Relaxed point defects in NbSbF10 (P-1)

Each is one defect in a periodic cell, named by the atoms that it adds and removes. Nearby atoms may have rearranged, and its site needn't be the most stable one. Unless it was free, the lattice is the bulk crystal's, which may come from another functional.

One F vacancy (F59Nb6Sb6, charge -1), loosely relaxed in r2SCAN+rVV10:
71
Lattice="-6.7832 -6.9808 0.1067 1.2867 -6.9783 8.8359 -1.723 6.9487 8.8531" pbc="T T T"
F -6.263 -6.013 1.14
Nb -4.934 -4.886 1.726
F -0.841 -0.671 2.575
Sb -2.447 -1.643 2.834
F -4.587 -7.003 2.909
F -4.817 -4.525 3.534
F -2.301 -4.607 4.287
F -1.063 1.933 4.346
F -2.006 -1.616 4.72
F -6.058 -9.244 5.206
F -4.636 -2.332 5.212
F -6.596 -6.873 5.918
F -3.729 -6.24 5.867
Sb -2.114 -5.316 6.01
F -5.369 0.199 6.053
F -6.025 -4.26 6.201
F -0.611 -4.078 6.211
Sb -0.884 1.618 6.185
F -2.519 0.733 6.292
F -4.377 -10.523 6.54
F -1.742 3.272 6.64
F -3.136 -3.764 6.657
Nb -6.211 -9.347 7.049
Nb -4.9 -2.559 7.051
F -2.357 -8.656 7.192
F -6.543 -1.782 7.317
F -1.076 -1.681 7.395
F -4.998 -8.125 7.697
F -3.729 -1.309 7.72
F -1.871 -5.761 7.812
F -7.268 -5.633 8.107
F -6.03 -10.668 8.376
F -4.939 -3.807 8.442
F -3.51 3.003 8.466
F -0.997 -8.543 9.235
F -7.776 -3.289 9.41
F -2.377 -3.457 9.513
F -3.356 -10.236 9.7
F -5.409 -1.423 9.758
F -6.59 -8.524 9.86
F -3.688 -5.664 10.116
F -2.153 1.089 10.134
F -0.634 -5.206 10.304
F -4.893 1.552 10.35
F -6.204 -5.178 10.628
Nb -1.134 2.49 10.759
Nb -2.315 -4.723 10.921
F -5.441 -10.604 11.067
F -2.69 3.656 11.238
F -4.158 -3.216 11.302
F -4.505 -8.153 11.536
F -1.093 -2.912 11.624
Sb -5.159 -1.604 11.612
F -3.599 -0.588 11.609
Sb -6.223 -8.889 11.667
F -2.028 -6.692 11.692
F -6.741 -2.715 11.651
F -0.321 -0.345 12.076
F -1.131 2.193 12.615
F -2.577 -4.521 12.759
F -5.225 -4.938 13.261
F -5.942 -9.376 13.447
F -5.087 -1.817 13.459
F -2.692 0.286 14.296
F -2.173 -2.252 14.404
F -6.773 -6.14 15.145
Sb -5.144 -5.249 15.099
F -3.579 -4.172 15.242
Nb -2.35 -2.393 16.275
F -0.94 -1.198 16.429
F -5.043 -5.402 17.021

One interstitial F atom (F61Nb6Sb6, charge +1), loosely relaxed in r2SCAN+rVV10:
73
Lattice="-6.7832 -6.9808 0.1067 1.2867 -6.9783 8.8359 -1.723 6.9487 8.8531" pbc="T T T"
F -6.045 -5.761 1.321
Nb -4.847 -4.515 1.924
F -0.467 -0.702 2.612
F -3.611 -2.842 2.709
Sb -2.069 -1.643 2.686
F -4.511 -7.137 3.348
F -5.075 -4.586 3.777
F -1.13 2.022 4.213
F -2.361 -4.886 4.301
F -1.848 -2.036 4.498
F -4.523 -2.083 5.132
F -5.928 -9.321 5.232
F -6.615 -6.862 5.622
F -5.364 0.126 5.887
F -2.643 0.497 5.979
Sb -1.056 1.446 5.977
F -3.81 -6.243 6.137
Sb -2.189 -5.322 6.104
F -6.127 -4.269 6.125
F -0.687 -4.084 6.154
F -3.291 -3.682 6.509
F -1.898 3.105 6.506
F -4.381 -10.649 6.674
Nb -5.192 -2.689 6.737
Nb -6.182 -9.44 7.066
F -6.682 -1.766 7.243
F -1.024 -1.616 7.213
F -2.329 -8.657 7.325
F -4.151 -0.831 7.582
F -5.037 -8.167 7.721
F -0.621 1.233 7.781
F -1.952 -5.475 7.954
F -6.135 1.375 8.061
F 0.583 -3.729 8.333
F -4.853 -3.472 8.388
F -3.613 3.155 8.389
F -3.219 -1.435 8.519
F -3.548 -10.238 9.372
F -7.764 -3.345 9.419
F -2.182 -3.148 9.422
F -1.102 -8.447 9.675
F -6.698 -8.349 9.901
F -5.505 -1.305 9.901
F -3.525 -5.651 10.082
F -2.166 1.159 10.077
F -0.704 -5.269 10.421
F -6.184 -5.358 10.537
F -4.946 1.611 10.506
Nb -2.317 -4.46 10.778
Nb -1.026 2.43 10.758
F -2.797 3.666 11.109
F -5.355 -10.254 11.154
F -4.068 -3.193 11.152
Sb -6.303 -8.636 11.713
F -4.693 -7.704 11.652
F -6.62 -2.878 11.665
F -1.069 -2.844 11.666
Sb -5.12 -1.611 11.709
F -3.522 -0.653 11.658
F -1.895 -7.16 11.895
F -0.596 -0.223 12.135
F -2.556 -4.69 12.606
F -1.284 2.26 12.591
F -5.321 -4.969 13.244
F -5.968 -9.163 13.498
F -4.872 -2.131 13.485
F -2.142 -2.344 14.077
F -2.794 0.165 14.624
F -6.784 -6.268 15.113
Sb -5.167 -5.349 15.062
F -3.588 -4.198 15.074
Nb -2.42 -2.502 15.902
F -1.155 -1.312 16.492

One interstitial F atom (F61Nb6Sb6, charge -1), loosely relaxed in r2SCAN+rVV10:
73
Lattice="-6.7832 -6.9808 0.1067 1.2867 -6.9783 8.8359 -1.723 6.9487 8.8531" pbc="T T T"
F -5.975 -5.407 1.52
Nb -4.599 -4.258 2.007
F -2.559 -3.595 2.226
F -4.213 -2.156 2.709
Sb -2.275 -1.616 2.685
F -0.89 -0.398 3.02
F -4.578 -7.371 3.232
F -4.783 -4.488 3.86
F -0.902 2.122 4.266
F -2.263 -5.026 4.375
F -2.202 -2.147 4.474
F -6.012 -9.359 5.234
F -4.73 -2.389 5.381
F -5.235 0.168 5.725
F -6.465 -6.846 5.784
F -2.437 0.541 5.847
Sb -0.871 1.535 6.034
F -3.717 -6.419 6.159
Sb -2.118 -5.465 6.174
F -0.596 -4.232 6.232
F -6.151 -4.216 6.405
F -1.953 3.107 6.515
F -3.136 -3.859 6.667
Nb -6.166 -9.518 7.084
Nb -4.884 -2.579 7.215
F -2.259 -8.67 7.285
F -1.025 -1.745 7.264
F -6.47 -1.671 7.443
F -5 -8.254 7.728
F -3.63 -1.341 7.744
F -0.761 1.173 7.869
F -6.24 1.255 7.949
F -1.828 -5.767 7.999
F -3.599 3.232 8.406
F -6.136 -10.756 8.484
F -4.87 -3.898 8.542
F -7.613 -3.353 9.245
F -3.393 -10.188 9.268
F -2.23 -3.501 9.456
F -1.054 -8.324 9.666
F -5.258 -1.558 9.835
F -6.694 -8.381 9.919
F -3.599 -5.699 10.136
F -2.436 1.444 10.068
F -0.538 -5.324 10.373
F -5.187 1.292 10.38
F -6.407 -5.444 10.538
Nb -1.131 2.58 10.691
Nb -2.209 -4.743 10.886
F -2.197 4.31 11.123
F -5.24 -10.094 11.246
F -3.882 -3.254 11.313
F -6.439 -3.035 11.626
F -1.043 -2.983 11.603
F -2.015 -6.919 11.692
Sb -5.01 -1.711 11.701
F -3.514 -0.609 11.688
Sb -6.4 -8.624 11.763
F -4.97 -7.431 11.817
F -0.897 -0.349 12.079
F -1.378 2.295 12.526
F -2.442 -4.719 12.741
F -5.259 -4.873 13.177
F -4.83 -2.109 13.523
F -6.15 -9.093 13.56
F -2.153 -2.394 13.979
F -2.69 0.054 14.628
F -6.722 -6.374 14.852
Sb -5.127 -5.415 14.954
F -3.595 -4.195 15.119
F -6.157 -3.804 15.445
Nb -2.352 -2.521 15.821
F -1.101 -1.314 16.417

One interstitial Sb atom (F60Nb6Sb7, charge +3), loosely relaxed in r2SCAN+rVV10:
73
Lattice="-6.7832 -6.9808 0.1067 1.2867 -6.9783 8.8359 -1.723 6.9487 8.8531" pbc="T T T"
F -5.883 -5.702 1.227
Nb -5.021 -4.301 2.029
F -1.033 -3.252 2.384
F -0.507 -0.643 2.638
Sb -2.087 -1.616 2.749
F -3.577 -2.941 2.797
F -4.368 -7.059 3.353
F -5.128 -4.688 3.836
F -2.217 -5.09 4.362
F -1.529 1.784 4.504
F -1.905 -1.968 4.572
F -4.782 -2.41 5.046
F -5.737 -9.37 5.363
F -6.737 -6.988 5.824
F -6.219 -4.316 6.075
Sb -2.066 -5.414 6.197
F -0.588 -4.133 6.21
Sb -0.972 1.464 6.241
F -3.657 -6.374 6.264
F -3.166 -3.777 6.495
Nb -5.009 -2.772 6.849
F -2.634 0.674 6.779
F -1.834 3.154 6.752
Nb -6.185 -9.461 7.162
F -6.544 -1.839 7.249
F -2.24 -8.813 7.333
F -1.062 -1.719 7.332
F -3.928 -1.405 7.652
F -5.012 -8.217 7.815
F -5.772 1.118 7.883
F -7.206 -5.677 8.125
F -1.822 -5.477 8.069
F -4.994 -3.959 8.294
F -3.701 2.88 8.428
F -6.104 -10.74 8.521
Sb -3.981 0.6 8.929
F -2.327 -3.19 9.273
F -3.564 -10.078 9.447
F -7.748 -3.203 9.522
F -1.11 -8.593 9.73
F 0.041 -1.352 9.78
F -5.489 -0.967 9.796
F -3.564 -5.758 9.977
F -2.139 1.355 10.112
F -5.013 1.706 10.397
F -0.63 -5.317 10.454
Nb -2.304 -4.56 10.545
F -6.128 -5.231 10.633
F -4.243 -3.071 10.868
Nb -0.914 2.612 10.885
F -5.434 -10.255 11.228
F -3.509 -0.494 11.16
F -1.192 -2.822 11.521
Sb -5.046 -1.53 11.636
Sb -6.488 -8.562 11.729
F -4.844 -7.694 11.705
F -6.637 -2.659 11.693
F -2.002 -7.187 11.852
F -0.784 -0.112 12.043
F -2.753 -4.58 12.339
F -1.186 2.4 12.699
F -5.345 -4.713 13.115
F -4.507 -1.984 13.346
F -6.246 -9.139 13.485
F -2.021 -2.33 14.153
F -3.924 -6.762 14.359
Sb -5.046 -5.353 14.833
F -2.614 0.1 14.816
F -6.568 -6.39 15.017
F -3.45 -4.24 14.985
F -5.942 -3.881 15.668
Nb -2.299 -2.585 15.944
F -1.116 -1.389 16.646

One interstitial Sb atom (F60Nb6Sb7, charge +2, atomic moments summing to 0.9 μB), loosely relaxed in r2SCAN+rVV10:
73
Lattice="-6.7832 -6.9808 0.1067 1.2867 -6.9783 8.8359 -1.723 6.9487 8.8531" pbc="T T T"
F -5.933 -5.744 1.219
Nb -4.956 -4.484 2.119
F -3.535 -3.033 2.842
Sb -2.094 -1.656 2.822
F -0.546 -0.622 2.751
F -4.357 -6.731 3.116
F -3.314 -0.308 3.235
F -5.234 -4.571 3.944
F -2.255 -5.148 4.331
F -1.322 1.957 4.382
F -1.832 -2.106 4.615
F -4.665 -2.313 5.106
F -5.82 -9.409 5.407
F -6.707 -6.933 5.733
Sb -0.989 1.487 6.144
F -3.67 -6.478 6.177
Sb -2.088 -5.496 6.164
F -6.149 -4.32 6.192
F -0.669 -4.156 6.213
F -2.651 0.647 6.428
F -3.249 -3.906 6.501
F -1.816 3.167 6.698
F -4.253 -10.729 6.889
Nb -4.993 -2.77 6.876
Nb -6.219 -9.517 7.216
F -6.495 -1.757 7.193
F -1.072 -1.701 7.308
F -2.209 -8.661 7.35
F -3.8 -1.453 7.636
F -5.042 -8.263 7.847
F -5.796 1.215 7.86
F -0.541 1.23 7.943
F -1.869 -5.633 8.016
F 0.586 -3.869 8.411
F -4.978 -3.814 8.439
F -3.652 3.118 8.405
Sb -3.967 0.449 8.946
F -2.325 -3.277 9.298
F -7.635 -3.231 9.503
F -5.476 -0.779 9.504
F -3.615 -10.198 9.586
F 0.017 -1.539 9.738
F -1.151 -8.476 9.819
F -3.585 -5.806 10.06
F -2.108 1.394 10.089
F -4.916 1.753 10.315
F -0.775 -5.34 10.507
F -6.101 -5.266 10.681
Nb -2.427 -4.537 10.698
F -3.487 -0.488 10.864
Nb -0.883 2.611 10.902
F -4.091 -3.165 11.081
F -5.486 -10.438 11.211
F -2.735 3.716 11.186
F -4.766 -7.889 11.547
F -1.22 -2.872 11.59
Sb -5.115 -1.466 11.647
Sb -6.424 -8.72 11.682
F -6.809 -2.691 11.812
F -0.678 -0.236 11.986
F -2.701 -4.72 12.533
F -1.264 2.247 12.687
F -5.395 -4.517 13.189
F -4.481 -1.596 13.417
F -6.143 -9.187 13.467
F -1.98 -2.33 14.106
F -4.014 -6.662 14.295
F -2.55 0.091 14.745
Sb -5.072 -5.245 14.874
F -6.629 -6.245 15.016
F -3.501 -4.11 15.011
Nb -2.284 -2.468 15.917
F -1.06 -1.317 16.64

F in place of one Nb atom (F61Nb5Sb6, charge -2), loosely relaxed in r2SCAN+rVV10:
72
Lattice="-6.7832 -6.9808 0.1067 1.2867 -6.9783 8.8359 -1.723 6.9487 8.8531" pbc="T T T"
F -6.052 -5.563 1.355
F -4.787 -5.195 2.3
F -1.105 -3.237 2.296
F -0.531 -0.702 2.509
F -3.686 -2.658 2.674
Sb -2.159 -1.602 2.673
F -4.535 -7.389 3.558
F -5.093 -4.733 3.849
F -0.958 1.77 4.234
F -2.445 -4.597 4.33
F -1.867 -1.819 4.514
F -4.636 -2.358 5.137
F -5.883 -9.197 5.244
F -5.384 -0.083 5.907
F -6.468 -6.838 6.038
F -3.765 -6.087 6.145
Sb -2.126 -5.203 6.065
F -6.008 -4.219 6.137
F -0.572 -3.991 6.068
Sb -0.851 1.618 6.098
F -2.402 0.578 6.188
F -1.774 3.23 6.331
F -3.088 -3.579 6.663
Nb -4.965 -2.447 6.964
Nb -6.134 -9.417 7.079
F -2.16 -7.83 7.274
F -1.003 -1.682 7.312
F -6.659 -1.839 7.354
F -4.879 -8.259 7.762
F -3.842 -1.222 7.763
F -1.708 -5.392 7.882
F -0.582 1.516 7.972
F -6.321 1.13 8.079
F -2.716 -9.994 8.268
F -6.16 -10.697 8.44
F -4.937 -3.703 8.364
F -3.32 3.13 8.468
F -7.74 -3.181 9.51
F -2.318 -3.231 9.47
F -1.134 -8.384 9.632
F -6.718 -8.296 9.833
F -5.441 -1.443 10.019
F -2.327 1.164 10.047
F -3.439 -5.681 10.059
F -0.577 -5.212 10.356
F -6.284 -5.374 10.497
F -4.964 1.555 10.575
Nb -1.133 2.429 10.656
Nb -2.22 -4.527 10.828
F -5.334 -10.123 11.109
F -4.08 -3.353 11.258
F -4.792 -7.502 11.637
F -1.102 -2.853 11.624
Sb -6.293 -8.619 11.652
F -6.62 -3.03 11.733
F -1.857 -6.977 11.778
Sb -5.116 -1.789 11.833
F -3.536 -0.8 11.831
F -0.713 -0.258 11.98
F -1.349 2.209 12.492
F -2.476 -4.682 12.667
F -5.277 -5.153 13.256
F -6.08 -9.033 13.471
F -4.904 -2.377 13.594
F -2.72 0.424 14.263
F -2.509 -2.414 14.409
F -6.806 -6.473 15.003
Sb -5.194 -5.542 15.085
F -3.612 -4.456 15.184
F -6.256 -3.906 15.398
Nb -2.825 -2.461 16.251
F -1.305 -1.403 16.568

F in place of one Nb atom (F61Nb5Sb6, charge -1, atomic moments summing to 0.9 μB), loosely relaxed in r2SCAN+rVV10:
72
Lattice="-6.7832 -6.9808 0.1067 1.2867 -6.9783 8.8359 -1.723 6.9487 8.8531" pbc="T T T"
F -6.051 -5.655 1.395
F -4.807 -5.212 2.331
F -1.092 -3.34 2.395
F -3.688 -2.673 2.544
Sb -2.127 -1.667 2.628
F -0.482 -0.786 2.566
F -4.509 -7.384 3.59
F -5.109 -4.728 3.87
F -2.413 -4.708 4.333
F -1.094 1.968 4.277
F -1.983 -1.856 4.489
F -5.968 -9.223 5.225
F -4.73 -2.342 5.181
F -6.529 -6.799 5.894
F -5.379 -0.02 5.973
Sb -2.188 -5.181 6.115
F -0.599 -4.045 6.127
Sb -0.91 1.621 6.1
F -3.816 -6.083 6.221
F -6.172 -4.125 6.192
F -2.484 0.62 6.157
F -1.946 3.22 6.506
F -3.106 -3.543 6.651
Nb -4.991 -2.388 7.018
Nb -6.158 -9.399 7.067
F -2.078 -8.052 7.167
F -1.016 -1.649 7.293
F -6.659 -1.738 7.454
F -4.911 -8.203 7.705
F -3.814 -1.194 7.775
F -1.795 -5.466 7.928
F -0.619 1.436 7.947
F -2.602 -9.736 8.073
F -6.237 1.399 8.091
F -6.126 -10.678 8.425
F -4.953 -3.691 8.361
F -3.442 2.915 8.467
F -2.319 -3.223 9.397
F -0.896 -8.55 9.548
F -1.043 3.665 9.453
F -6.706 -8.281 9.836
F -3.464 -5.666 10.029
F -5.443 -1.417 10.019
F -2.277 1.133 10.145
F -0.558 -5.166 10.324
F -6.222 -5.377 10.52
F -4.993 1.589 10.581
Nb -2.223 -4.514 10.762
Nb -1.075 2.361 10.804
F -5.377 -10.14 11.134
F -4.056 -3.315 11.226
F -1.813 -7.023 11.603
F -1.16 -2.809 11.587
Sb -6.322 -8.62 11.662
F -4.797 -7.538 11.695
F -6.599 -3.016 11.74
Sb -5.09 -1.766 11.828
F -3.524 -0.756 11.836
F -0.705 -0.21 11.972
F -2.482 -4.725 12.596
F -1.272 2.199 12.65
F -5.261 -5.132 13.249
F -6.184 -9.028 13.493
F -4.847 -2.375 13.581
F -2.364 -2.384 14.262
F -2.848 0.291 14.482
F -6.786 -6.396 15.092
Sb -5.175 -5.463 15.08
F -3.543 -4.383 15.107
F -6.207 -3.813 15.371
Nb -2.471 -2.658 16.098
F -1.139 -1.444 16.455

F in place of one Sb atom (F61Nb6Sb5, charge +2), loosely relaxed in r2SCAN+rVV10:
72
Lattice="-6.7832 -6.9808 0.1067 1.2867 -6.9783 8.8359 -1.723 6.9487 8.8531" pbc="T T T"
F -2.205 -1.808 0.795
F -6.11 -5.824 1.224
Nb -4.921 -4.612 1.905
F -1.126 -3.456 2.524
F -0.499 -0.848 2.624
F -3.628 -2.937 2.744
Sb -2.082 -1.796 2.812
F -4.722 -7.185 3.227
F -5.143 -4.664 3.741
F -1.088 2.161 4.284
F -2.546 -6.307 4.509
F -1.949 -2.034 4.645
F -4.712 -2.192 5.281
F -6.11 -9.472 5.534
F -3.23 -5.431 5.581
F -6.384 -6.677 5.813
F -4.742 -6.076 5.769
F -2.302 0.523 5.951
Sb -0.929 1.756 6.09
F -0.698 -4.451 6.187
F -6.307 -3.965 6.284
F -2.205 3.195 6.607
F -4.246 -10.536 6.819
F -3.446 -3.78 6.889
F -1.047 -5.486 7.088
Nb -4.749 -2.352 7.154
F -0.938 -1.642 7.327
F -6.397 -1.452 7.291
Nb -6.036 -9.36 7.381
F -2.108 -8.532 7.44
F -4.797 -8.046 7.735
F -3.587 -1.072 7.794
F -0.678 1.384 7.903
F -5.995 1.466 8.081
F 0.62 -3.869 8.375
F -5.247 -3.467 8.613
F -3.758 2.819 8.78
F -2.37 -3.153 9.318
F -3.544 -10.244 9.419
F -1.295 3.604 9.4
F -6.478 -8.533 9.657
F -5.298 -1.195 9.916
F -3.512 -5.653 9.966
F -2.233 1.102 10.119
F -0.763 -5.223 10.297
F -6.12 -5.291 10.416
F -5.001 1.519 10.624
Nb -2.372 -4.418 10.699
Nb -1.007 2.31 10.755
F -5.393 -10.336 11.165
F -4.045 -3.112 11.281
F -4.651 -7.75 11.478
F -1.112 -2.748 11.468
Sb -6.273 -8.645 11.561
F -6.661 -2.886 11.557
F -1.904 -7.281 11.655
Sb -5.21 -1.603 11.729
F -0.58 -0.144 11.654
F -3.604 -0.563 11.919
F -2.491 -4.662 12.545
F -1.154 2.17 12.6
F -5.215 -4.658 13.323
F -6.194 -8.95 13.391
F -5.081 -2.018 13.54
F -2.221 -1.938 14.159
F -1.919 -0.556 14.181
F -3.794 -6.514 14.609
F -6.639 -6.14 15.085
Sb -5.029 -5.212 15.091
F -3.452 -3.885 15.227
Nb -2.364 -2.665 16.54
F -0.991 -1.453 16.546

F in place of one Sb atom (F61Nb6Sb5, charge -2), loosely relaxed in r2SCAN+rVV10:
72
Lattice="-6.7832 -6.9808 0.1067 1.2867 -6.9783 8.8359 -1.723 6.9487 8.8531" pbc="T T T"
F -6.094 -5.732 1.279
Nb -4.878 -4.455 1.8
F -3.627 -2.83 2.642
Sb -2.091 -1.623 2.766
F -0.483 -0.678 2.792
F -4.513 -7.165 3.417
F -3.18 -0.231 3.37
F -5.05 -4.614 3.645
F -1.02 2.117 4.305
F -1.844 -2.303 4.485
F -2.39 -5.696 4.867
F -4.711 -2.161 5.11
F -5.877 -9.178 5.182
F -6.464 -6.726 5.809
F -5.168 0.241 5.796
F -0.359 -4.273 6.11
Sb -0.769 1.732 6.128
F -5.958 -4.153 6.19
F -2.341 0.725 6.158
F -2.715 -5.937 6.45
F -4.234 -6.475 6.556
F -3.22 -3.544 6.65
F -1.727 3.3 6.664
Nb 0.39 -2.697 6.828
Nb -4.702 -2.402 6.985
F -1.142 -1.697 7.147
F -6.452 -1.727 7.215
F -2.375 -8.754 7.297
F -5.145 -8.463 7.688
F -3.741 -1.022 7.768
F -1.91 -5.744 7.909
F -7.224 -5.555 8.073
F -6.12 1.402 8.059
F -3.689 3.528 8.341
F 0.523 -3.697 8.461
F -4.986 -3.53 8.507
F -3.567 -10.137 9.305
F -2.306 -3.172 9.252
F -7.686 -3.185 9.414
F -1.183 -8.137 9.832
F -6.715 -8.23 9.885
F -5.479 -1.218 9.939
F -3.577 -5.697 10.01
F -2.233 1.254 9.961
F -0.789 -5.359 10.321
F -4.97 1.638 10.483
F -6.201 -5.364 10.566
Nb -2.369 -4.451 10.618
Nb -1.036 2.489 10.618
F -2.822 3.759 10.963
F -5.32 -10.159 11.137
F -4.047 -3.155 11.108
F -1.08 -2.877 11.45
F -6.569 -2.882 11.645
Sb -6.367 -8.584 11.685
F -4.78 -7.603 11.677
Sb -5.099 -1.596 11.73
F -3.508 -0.621 11.667
F -0.741 -0.214 12.066
F -2.57 -4.706 12.443
F -1.367 2.349 12.437
F -5.327 -4.95 13.202
F -6.141 -9.116 13.451
F -4.789 -2.159 13.476
F -2.005 -2.618 13.9
F -6.588 -6.425 15.025
Sb -5.071 -5.345 15.024
F -3.582 -4.149 15.037
F -2.381 -0.411 15.022
F -6.177 -3.821 15.478
Nb -2.312 -2.18 15.712
F -0.938 -1.413 16.733

F in place of one Sb atom (F61Nb6Sb5, charge +1, atomic moments summing to 0.9 μB), loosely relaxed in r2SCAN+rVV10:
72
Lattice="-6.7832 -6.9808 0.1067 1.2867 -6.9783 8.8359 -1.723 6.9487 8.8531" pbc="T T T"
F -2.209 -1.851 0.853
F -6.106 -5.865 1.245
Nb -4.922 -4.68 1.992
F -0.532 -0.807 2.631
F -1.097 -3.416 2.65
F -3.612 -2.955 2.825
Sb -2.102 -1.775 2.847
F -4.567 -7.071 3.168
F -5.164 -4.682 3.82
F -2.064 -5.882 4.111
F -1.2 2.001 4.359
F -1.996 -1.896 4.694
F -2.745 -5.063 5.054
F -4.825 -2.206 5.22
F -6.1 -9.463 5.517
F -6.674 -6.886 5.984
F -4.304 -6.275 5.973
F -0.62 -4.449 6.231
F -2.582 0.736 6.227
Sb -0.953 1.627 6.173
F -6.271 -4.146 6.255
F -2.106 3.294 6.647
F -4.18 -10.434 6.835
F -3.4 -3.69 6.774
Nb -4.821 -2.44 7.091
F -1.011 -5.438 7.159
F -6.532 -1.639 7.235
Nb -6.067 -9.294 7.363
F -1.027 -1.753 7.402
F -2.094 -8.634 7.455
F -4.85 -7.994 7.813
F -3.772 -1.083 7.776
F -0.743 1.459 8.034
F -5.982 1.488 8.075
F -6.094 -10.791 8.46
F -5.24 -3.581 8.556
F -3.687 2.791 8.79
F -2.415 -3.152 9.299
F -3.56 -10.291 9.535
F -1.322 3.724 9.462
F -6.516 -8.56 9.713
F -5.564 -1.294 9.817
F -3.51 -5.719 9.887
F -2.203 1.177 10.216
F -0.813 -5.219 10.258
F -6.104 -5.236 10.482
F -4.965 1.56 10.581
Nb -2.442 -4.438 10.655
Nb -0.979 2.412 10.795
F -4.202 -3.254 11.148
F -5.459 -10.427 11.206
F -4.656 -7.872 11.525
F -1.171 -2.792 11.475
F -3.475 -0.786 11.455
Sb -6.306 -8.721 11.608
F -1.939 -7.274 11.601
Sb -5.159 -1.581 11.614
F -6.703 -2.799 11.666
F -0.539 -0.181 11.719
F -2.576 -4.681 12.5
F -1.104 2.182 12.634
F -5.215 -4.567 13.335
F -6.262 -9.06 13.436
F -4.913 -1.916 13.43
F -1.862 -0.585 14.124
F -2.233 -1.941 14.164
F -3.944 -6.553 14.555
F -6.687 -6.007 15.128
Sb -5.035 -5.151 15.095
F -3.379 -3.948 15.226
Nb -2.291 -2.696 16.544
F -1.051 -1.342 16.607

F in place of one Sb atom (F61Nb6Sb5, charge -1, atomic moments summing to 2.8 μB), loosely relaxed in r2SCAN+rVV10:
72
Lattice="-6.7832 -6.9808 0.1067 1.2867 -6.9783 8.8359 -1.723 6.9487 8.8531" pbc="T T T"
F -6.049 -5.743 1.29
Nb -4.889 -4.443 1.873
F -3.656 -2.795 2.681
Sb -2.101 -1.611 2.767
F -0.488 -0.678 2.782
F -4.517 -7.165 3.379
F -5.032 -4.609 3.724
F -0.995 2.115 4.232
F -1.923 -2.172 4.533
F -4.837 -2.127 5.125
F -5.967 -9.227 5.189
F -5.061 0.321 5.724
F -6.405 -6.679 5.803
F -2.335 0.664 6.012
Sb -0.801 1.72 6.054
F -0.458 -4.279 6.157
F -6.092 -4.054 6.218
F -1.919 3.27 6.496
F -4.218 -6.253 6.565
F -3.211 -3.41 6.592
F -2.901 -5.822 6.858
Nb 0.358 -2.717 6.858
Nb -4.724 -2.313 7.001
F -2.289 -8.562 7.21
F -1.106 -1.637 7.217
F -6.451 -1.59 7.291
F -5.07 -8.55 7.623
F -3.74 -0.938 7.755
F -0.604 1.478 7.917
F -6.072 1.359 7.983
F -1.562 -6.13 8.321
F -3.695 3.415 8.299
F 0.52 -3.726 8.485
F -4.999 -3.496 8.469
F -3.533 -10.181 9.313
F -2.3 -3.325 9.268
F -1.065 3.79 9.27
F -1.101 -8.261 9.783
F -6.644 -8.241 9.846
F -5.283 -1.17 9.961
F -2.29 1.224 9.981
F -3.556 -5.711 10.117
F -6.222 -5.318 10.46
F -0.662 -5.345 10.471
F -4.976 1.667 10.517
Nb -1.08 2.469 10.59
Nb -2.294 -4.516 10.713
F -2.86 3.715 11.059
F -5.302 -10.142 11.172
F -3.986 -3.124 11.173
F -1.094 -2.829 11.433
F -6.603 -2.853 11.536
Sb -6.366 -8.55 11.666
F -4.779 -7.577 11.719
Sb -5.116 -1.63 11.76
F -3.508 -0.603 11.875
F -1.926 -7.145 12.041
F -0.756 -0.163 11.963
F -1.309 2.337 12.427
F -2.529 -4.661 12.553
F -5.283 -4.934 13.158
F -6.24 -9.063 13.45
F -4.937 -2.214 13.514
F -3.701 0.324 13.718
F -2.182 -2.431 13.829
F -2.207 -0.164 14.804
F -6.534 -6.521 14.913
Sb -5.066 -5.374 14.969
F -3.616 -4.06 15.026
F -6.221 -3.911 15.451
Nb -2.36 -2.343 15.691
F -1.064 -1.312 16.526

F in place of one Sb atom (F61Nb6Sb5, charge -3, atomic moments summing to 0.9 μB), loosely relaxed in r2SCAN+rVV10:
72
Lattice="-6.7832 -6.9808 0.1067 1.2867 -6.9783 8.8359 -1.723 6.9487 8.8531" pbc="T T T"
F -5.986 -5.781 1.217
Nb -4.87 -4.486 1.892
F -3.642 -2.875 2.772
Sb -2.071 -1.702 2.924
F -0.433 -0.809 2.901
F -4.434 -7.176 3.291
F -5.102 -4.713 3.728
F -3.054 -0.38 3.777
F -2.28 -5.3 4.206
F -1.156 2.182 4.381
F -1.731 -2.568 4.544
F -5.825 -9.188 5.214
F -4.659 -2.282 5.196
F -3.104 -5.756 5.571
F -6.721 -6.737 5.821
F -0.261 -4.302 6.192
F -6.004 -4.206 6.237
Sb -0.894 1.785 6.186
F -3.964 -6.814 6.308
F -2.523 0.887 6.353
F -1.748 3.422 6.689
F -3.234 -3.677 6.828
Nb -6.341 -9.668 6.968
Nb -4.717 -2.508 7.07
F -1.137 -1.748 7.139
F -6.425 -1.707 7.215
F -2.496 -8.858 7.334
F -5.141 -8.35 7.647
F -3.741 -1.087 7.75
F -5.954 1.365 7.966
F -7.294 -5.491 8.127
F -3.724 3.582 8.322
F -1.675 -5.515 8.549
F -6.195 -10.581 8.649
F -5.116 -3.612 8.568
F -2.293 -3.029 9.305
F -3.517 -10.191 9.372
F -7.76 -3.149 9.384
F -5.496 -1.242 9.844
F -6.643 -8.189 9.907
F -3.692 -5.695 9.931
F -2.25 1.275 9.982
F -1.284 -8.055 10.067
Nb -2.136 -4.683 10.191
F -4.948 1.665 10.476
F -6.223 -5.349 10.574
Nb -1.039 2.524 10.597
F -0.428 -5.34 10.666
F -2.889 3.739 10.912
F -4.163 -3.238 11.069
F -5.254 -10.176 11.185
F -1.017 -2.873 11.453
F -3.466 -0.686 11.537
F -6.66 -2.831 11.607
Sb -5.058 -1.663 11.624
Sb -6.361 -8.604 11.713
F -4.753 -7.647 11.707
F -2.53 -4.915 12.032
F -0.69 -0.199 12.112
F -1.408 2.375 12.412
F -5.424 -4.841 13.202
F -4.798 -2.105 13.422
F -6.088 -9.103 13.488
F -2.017 -2.447 13.904
F -3.912 -6.72 14.451
F -3.542 -4.118 14.926
F -6.568 -6.387 15.047
Sb -5.036 -5.321 14.973
F -2.672 -0.306 15.157
F -6.124 -3.817 15.572
Nb -2.414 -2.1 15.715
F -1.046 -1.304 16.725
